Relaxed point defects in Ta3AlC (Cmcm)

Each is one defect in a periodic cell, named by the atoms that it adds and removes. Nearby atoms may have rearranged, and its site needn't be the most stable one. Unless it was free, the lattice is the bulk crystal's, which may come from another functional.

Ru in place of one Ta atom (Al12C12RuTa35), relaxed in r2SCAN:
60
Lattice="-9.4965 0 0 0 -10.9706 0 4.7483 5.4853 8.5082" pbc="T T T"
C -6.345 -10.953 0.006
C -3.152 -10.953 0.006
C -7.904 -5.454 0.009
C -4.748 -5.525 0.003
C -1.592 -5.454 0.009
C 0 -0.03 0.007
Ta -6.365 -6.968 0.421
Ta -3.131 -6.968 0.421
Ta 0 -6.854 0.375
Ta -7.9 -1.466 0.374
Ta -1.596 -1.466 0.374
Ta -4.748 -1.41 0.364
Al -8.126 -8.408 2.127
Al -1.37 -8.408 2.127
Al -4.748 -8.311 2.127
Ta -4.748 -5.064 2.127
Ta -7.911 -4.939 2.127
Ta -1.585 -4.939 2.127
Al -6.283 -2.801 2.127
Al -3.214 -2.801 2.127
Al 0 -2.77 2.127
Ru 0 0.201 2.127
Ta -6.366 0.52 2.127
Ta -3.131 0.52 2.127
Ta -6.365 -6.968 3.833
Ta -3.131 -6.968 3.833
Ta 0 -6.854 3.879
Ta -1.596 -1.466 3.88
Ta 1.596 -1.466 3.88
Ta -4.748 -1.41 3.89
C -1.592 -5.454 4.245
C 1.592 -5.454 4.245
C -6.345 0.018 4.248
C -3.152 0.018 4.248
C 0 -0.03 4.247
C -4.748 -5.525 4.251
Ta -6.306 -4.034 4.624
Ta -3.19 -4.034 4.624
Ta 0 -3.972 4.647
Ta -1.54 1.434 4.611
Ta 1.54 1.434 4.611
Ta -4.748 1.485 4.634
Ta -4.748 -6.041 6.356
Ta -1.592 -5.918 6.38
Ta 1.592 -5.918 6.38
Al -1.641 -2.686 6.397
Al 1.641 -2.686 6.397
Al -4.748 -2.64 6.392
Ta 0 -0.556 6.407
Ta -3.156 -0.433 6.382
Ta 3.156 -0.433 6.382
Al -3.107 2.799 6.365
Al 0 2.845 6.37
Al 3.107 2.799 6.365
Ta 0 -4.001 8.128
Ta -4.748 1.513 8.116
Ta -1.558 1.451 8.138
Ta 1.558 1.451 8.138
Ta -3.208 -4.051 8.151
Ta 3.208 -4.051 8.151

Ru in place of one Al atom (Al11C12RuTa36), relaxed in r2SCAN:
60
Lattice="-9.4965 0 0 0 -10.9706 0 4.7483 5.4853 8.5082" pbc="T T T"
C -4.748 -5.468 0.013
C -6.327 -0.01 0.002
C -3.169 -0.01 0.002
Ta 0 -6.971 0.382
Ta -6.312 -6.947 0.36
Ta -3.185 -6.947 0.36
Ta -4.748 -1.49 0.427
Ta -7.953 -1.43 0.366
Ta -1.543 -1.43 0.366
Al -7.882 -8.278 2.127
Al -4.748 -8.298 2.127
Al -1.614 -8.278 2.127
Ta -7.928 -5.087 2.127
Ta -1.569 -5.087 2.127
Ta -4.748 -4.911 2.127
Al -6.459 -2.82 2.127
Al -3.038 -2.82 2.127
Ru 0 -2.783 2.127
Ta -6.333 0.471 2.127
Ta -3.163 0.471 2.127
Ta 0 0.544 2.127
Ta -4.748 -1.49 3.827
Ta 0 -6.971 3.872
Ta -6.312 -6.947 3.894
Ta -3.185 -6.947 3.894
Ta -1.543 -1.43 3.888
Ta 1.543 -1.43 3.888
C -4.748 -5.468 4.241
C -1.585 -5.496 4.261
C 1.585 -5.496 4.261
C -6.327 -0.01 4.252
C -3.169 -0.01 4.252
C 0 0.046 4.259
Ta 0 -4.067 4.59
Ta -6.35 -4.02 4.638
Ta -3.146 -4.02 4.638
Ta -4.748 1.442 4.601
Ta -1.603 1.479 4.642
Ta 1.603 1.479 4.642
Ta -1.59 -5.997 6.385
Ta 1.59 -5.997 6.385
Ta -4.748 -5.914 6.377
Al -4.748 -2.685 6.365
Al -1.532 -2.675 6.368
Al 1.532 -2.675 6.368
Ta -3.159 -0.511 6.378
Ta 3.159 -0.511 6.378
Ta 0 -0.428 6.385
Al -3.216 2.81 6.395
Al 0 2.8 6.397
Al 3.216 2.81 6.395
Ta -3.145 -4.006 8.12
Ta 3.145 -4.006 8.12
Ta -1.602 1.465 8.124
Ta 1.602 1.465 8.124
Ta 0 -4.044 8.161
Ta -4.748 1.419 8.173
C -4.748 -5.439 8.504
C -3.163 -0.01 8.501
C 3.163 -0.01 8.501

Ru in place of one C atom (Al12C11RuTa36), relaxed in r2SCAN:
60
Lattice="-9.4965 0 0 0 -10.9706 0 4.7483 5.4853 8.5082" pbc="T T T"
C -7.902 -5.494 0.016
C -1.586 -5.494 0.016
C -4.744 -5.405 0.119
Ru 0.001 -9.868 0.279
Ta -7.926 -1.425 0.328
Ta -1.562 -1.424 0.326
Ta -6.284 -6.908 0.389
Ta -3.204 -6.908 0.389
Ta 0.004 -6.942 0.358
Ta -4.744 -1.526 0.404
Al -7.965 -8.409 2.051
Al -4.744 -8.381 2.089
Al -1.523 -8.409 2.051
Ta -7.919 -5.046 2.14
Ta -1.569 -5.047 2.14
Al -6.428 -2.779 2.132
Al -3.059 -2.779 2.132
Al 0.004 -2.799 2.141
Ta -6.343 0.393 2.119
Ta -3.144 0.393 2.118
Ta -4.744 -4.859 2.184
Ta 0.006 0.197 2.421
Ta -6.304 -6.959 3.835
Ta -3.184 -6.959 3.835
Ta 0.004 -7.015 3.814
Ta -4.744 -1.523 3.846
Ta -1.58 -1.48 3.948
Ta 1.589 -1.481 3.947
C -4.744 -5.479 4.276
C -1.591 -5.548 4.264
C 1.6 -5.548 4.264
C -6.328 -0.043 4.268
C -3.16 -0.043 4.268
C 0.004 0.009 4.455
Ta -4.744 1.385 4.574
Ta -1.621 1.477 4.638
Ta 1.63 1.477 4.638
Ta 0.004 -4.173 4.677
Ta -6.389 -4.004 4.683
Ta -3.099 -4.004 4.683
Al -1.312 -2.493 6.308
Al 1.318 -2.492 6.307
Ta -1.58 -6.159 6.353
Ta 1.588 -6.16 6.352
Ta -4.744 -5.812 6.421
Al -4.743 -2.748 6.403
Ta -3.154 -0.561 6.397
Ta 3.162 -0.562 6.397
Al 0.004 2.712 6.385
Al -3.285 2.797 6.355
Al 3.294 2.798 6.354
Ta 0.004 -0.212 6.495
Ta -2.722 -3.924 7.784
Ta 2.729 -3.924 7.779
Ta 0.004 -4.102 8.103
Ta -4.744 1.413 8.14
Ta -1.639 1.517 8.143
Ta 1.648 1.517 8.143
C -1.532 5.403 8.477
C 1.541 5.404 8.476
